Relaxed surfaces of Rh2MnPb (Fm-3m)

Miller indices refer to the conventional cell with roughly a = 6.3 Å. A slab's termination, or an adsorbate's site, needn't be the most stable one. Unless it was free, the lattice is the bulk crystal's, which may come from another functional.

A (110) slab (5 Mn, 5 Pb and 10 Rh atoms, net moment 24 μB), relaxed in r2SCAN:
20
Lattice="4.4952 0 0 0 6.3572 0 0 0 23.4104" pbc="T T F"
Pb 0 3.179 6.917
Mn 0 0 7.242
Rh 2.248 1.651 7.393
Rh 2.248 4.706 7.393
Rh 0 1.622 9.44
Rh 0 4.736 9.44
Pb 2.248 0 9.485
Mn 2.248 3.179 9.466
Mn 0 0 11.705
Rh 2.248 1.593 11.705
Pb 0 3.179 11.705
Rh 2.248 4.764 11.705
Pb 2.248 0 13.925
Mn 2.248 3.179 13.944
Rh 0 1.622 13.971
Rh 0 4.736 13.971
Rh 2.248 1.651 16.018
Rh 2.248 4.706 16.018
Mn 0 0 16.169
Pb 0 3.179 16.493

A (331) slab (16 Mn, 16 Pb and 32 Rh atoms, net moment 76.7 μB), relaxed in r2SCAN:
64
Lattice="8.9904 0 0 2.2476 9.7971 0 0 0 26.0875" pbc="T T F"
Mn 2.247 9.56 7.42
Pb 2.252 6.426 7.578
Pb 6.737 6.648 7.738
Rh 4.375 8.035 7.867
Rh 9.111 8.033 7.871
Rh 4.508 5.182 8.512
Rh 8.975 5.192 8.49
Mn 2.227 3.624 8.713
Mn 6.759 3.652 8.686
Rh 8.991 1.998 9.144
Pb 2.324 0.563 9.162
Pb 6.663 0.568 9.151
Rh 4.492 2.173 9.217
Rh 6.744 8.744 9.736
Rh 2.248 8.733 9.822
Mn 4.481 7.215 10.19
Mn 9.005 7.206 10.193
Rh 2.238 5.697 10.51
Rh 6.752 5.696 10.498
Pb 8.992 4.11 10.889
Pb 4.494 4.17 10.946
Rh 2.247 2.538 11.226
Rh 6.744 2.548 11.197
Mn 4.491 1.003 11.561
Mn 8.995 1 11.557
Rh 4.487 9.312 11.897
Rh 8.998 9.316 11.88
Pb 2.239 7.753 12.348
Pb 6.751 7.779 12.292
Rh 4.505 6.244 12.705
Rh 8.982 6.202 12.7
Mn 2.24 4.639 13.044
Mn 6.75 4.642 13.044
Rh 4.486 3.037 13.383
Rh 8.999 3.079 13.387
Pb 6.751 1.529 13.74
Pb 2.239 1.503 13.795
Rh 2.24 9.762 14.208
Rh 6.751 9.767 14.191
Mn 4.5 8.278 14.527
Mn 8.986 8.281 14.53
Rh 2.247 6.734 14.89
Rh 6.743 6.744 14.862
Pb 4.496 5.112 15.141
Pb 8.989 5.171 15.198
Rh 2.238 3.585 15.59
Rh 6.752 3.584 15.578
Mn 4.509 2.067 15.897
Mn 8.976 2.076 15.895
Rh 6.742 0.548 16.265
Rh 2.247 0.537 16.352
Rh 4.498 7.109 16.871
Rh 8.99 7.284 16.944
Pb 2.327 8.714 16.937
Pb 6.666 8.718 16.925
Mn 2.231 5.63 17.402
Mn 6.763 5.658 17.375
Rh 4.482 4.1 17.575
Rh 9.006 4.089 17.597
Rh 4.615 1.247 18.221
Rh 8.87 1.249 18.216
Pb 2.253 2.633 18.35
Pb 6.739 2.856 18.51
Mn 8.991 9.519 18.667

A (111) slab (6 Mn, 6 Pb and 12 Rh atoms, net moment 28.1 μB), relaxed in r2SCAN:
24
Lattice="4.4952 0 0 0 7.7859 0 0 0 25.431" pbc="T T F"
Mn 0 7.783 7.45
Rh 0 2.507 8.423
Rh 2.248 6.566 8.396
Pb 0 5.124 8.822
Pb 2.248 1.36 8.952
Rh 2.248 3.939 9.98
Rh 0 7.76 10.018
Mn 0 2.603 10.943
Mn 2.248 6.485 10.923
Rh 0 5.196 11.731
Rh 2.248 1.291 11.769
Pb 0 0 12.715
Pb 2.248 3.893 12.715
Rh 0 2.59 13.7
Rh 2.248 6.495 13.662
Mn 2.248 1.301 14.508
Mn 0 5.183 14.488
Rh 0 0.026 15.413
Rh 2.248 3.847 15.451
Pb 2.248 6.426 16.479
Pb 0 2.662 16.608
Rh 2.248 1.22 17.035
Rh 0 5.278 17.008
Mn 0 0.003 17.981

A (211) slab (8 Mn, 8 Pb and 16 Rh atoms, net moment 38.4 μB), relaxed in r2SCAN:
32
Lattice="4.4952 0 0 0 11.011 0 0 0 23.5036" pbc="T T F"
Pb 2.248 9.263 7.084
Mn 2.248 3.619 7.347
Rh 2.248 0.925 7.438
Rh 2.248 6.626 7.525
Pb 0 5.492 8.254
Mn 0 0.03 8.446
Rh 0 2.766 8.55
Rh 0 8.329 8.534
Rh 2.248 4.639 9.79
Rh 2.248 10.095 9.809
Pb 2.248 1.855 9.885
Mn 2.248 7.393 9.87
Rh 0 6.375 11.037
Rh 0 0.859 11.109
Mn 0 3.7 11.056
Pb 0 9.143 11.098
Rh 2.248 2.811 12.395
Pb 2.248 5.538 12.406
Mn 2.248 10.981 12.447
Rh 2.248 8.307 12.466
Pb 0 1.815 13.619
Mn 0 7.289 13.634
Rh 0 4.587 13.694
Rh 0 10.042 13.713
Rh 2.248 0.904 14.954
Rh 2.248 6.352 14.97
Mn 2.248 3.641 15.058
Pb 2.248 9.189 15.249
Rh 0 8.055 15.978
Rh 0 2.745 16.066
Mn 0 0.051 16.156
Pb 0 5.418 16.419
